Relaxed structures: P21/c Pt5Se4(001) on Fm-3m TiN(100)

3 cells of Pt5Se4(001) on 10 of TiN(100), with [100] along [01-3]; the film is strained by +1.4% and −3.8% in the plane and +1.7% along its normal. The learned potential PET-MAD placed the film on the substrate, for up to three pairs of terminations. DFT then relaxed up to 6 Å on each side of the interface, with the rest of the substrate held and the rest of the film rigid, and the same atoms of each slab alone.

The strained slab of P21/c Pt5Se4(001) alone (45 Pt and 36 Se atoms), relaxed in r2SCAN+rVV10:
81
Lattice="2.9929 5.9858 0 -11.9716 5.9858 0 0 0 28" pbc="T T F"
Pt -2.151 3.921 6.722
Pt -6.142 5.917 6.722
Pt -10.132 7.912 6.722
Se -1.823 1.541 6.76
Se -5.813 3.537 6.76
Se -9.804 5.532 6.76
Se 1.527 4.316 6.852
Se -2.464 6.311 6.852
Se -6.454 8.306 6.852
Pt -0.657 6.898 8.421
Pt -4.648 8.893 8.421
Pt -8.638 10.888 8.421
Pt -0.015 1.604 8.469
Pt -4.005 3.599 8.469
Pt -0.274 4.25 8.499
Pt -7.996 5.594 8.469
Pt -4.265 6.245 8.499
Pt -8.255 8.24 8.499
Se -1.777 0.987 10.02
Se -5.767 2.982 10.02
Se -2.183 4.175 10.04
Se -9.758 4.977 10.02
Se -6.174 6.171 10.04
Se -10.164 8.166 10.04
Pt 1.548 4.586 10.375
Pt -2.442 6.582 10.375
Pt -6.433 8.577 10.375
Pt -1.961 2.585 12.072
Pt -5.952 4.58 12.072
Pt -9.942 6.575 12.072
Se 0.123 3.789 12.445
Se -3.868 5.785 12.445
Se -1.058 7.351 12.389
Se -7.858 7.78 12.445
Se -5.049 9.346 12.389
Se -9.04 11.342 12.389
Pt -1.132 0.934 13.976
Pt -5.122 2.93 13.976
Pt -2.8 4.241 14.002
Pt -9.113 4.925 13.976
Pt -0.485 5.555 14.023
Pt -6.79 6.236 14.002
Pt -4.476 7.55 14.023
Pt -10.781 8.231 14.002
Pt -8.466 9.546 14.023
Se -1.734 2.702 15.558
Se -5.725 4.697 15.558
Se 2.439 5.125 15.611
Se -9.715 6.692 15.558
Se -1.551 7.12 15.611
Se -5.542 9.116 15.611
Pt 0.348 3.909 15.93
Pt -3.643 5.904 15.93
Pt -7.633 7.899 15.93
Pt -3.153 1.897 17.636
Pt -7.143 3.892 17.636
Pt -11.134 5.888 17.636
Se 0.573 2.309 17.959
Se -3.417 4.304 17.959
Se 0.175 5.498 17.973
Se -7.408 6.3 17.959
Se -3.815 7.494 17.973
Se -7.806 9.489 17.973
Pt -1.357 2.22 19.506
Pt -5.348 4.215 19.506
Pt -1.586 4.877 19.535
Pt -9.338 6.21 19.506
Pt -5.577 6.872 19.535
Pt -9.567 8.868 19.535
Pt 2.039 5.569 19.593
Pt -1.952 7.564 19.593
Pt -5.942 9.559 19.593
Se -3.147 2.149 21.181
Se -7.137 4.145 21.181
Se -11.128 6.14 21.181
Pt 0.526 2.557 21.258
Pt -3.465 4.552 21.258
Se 0.21 4.945 21.251
Pt -7.455 6.547 21.258
Se -3.78 6.94 21.251
Se -7.771 8.935 21.251
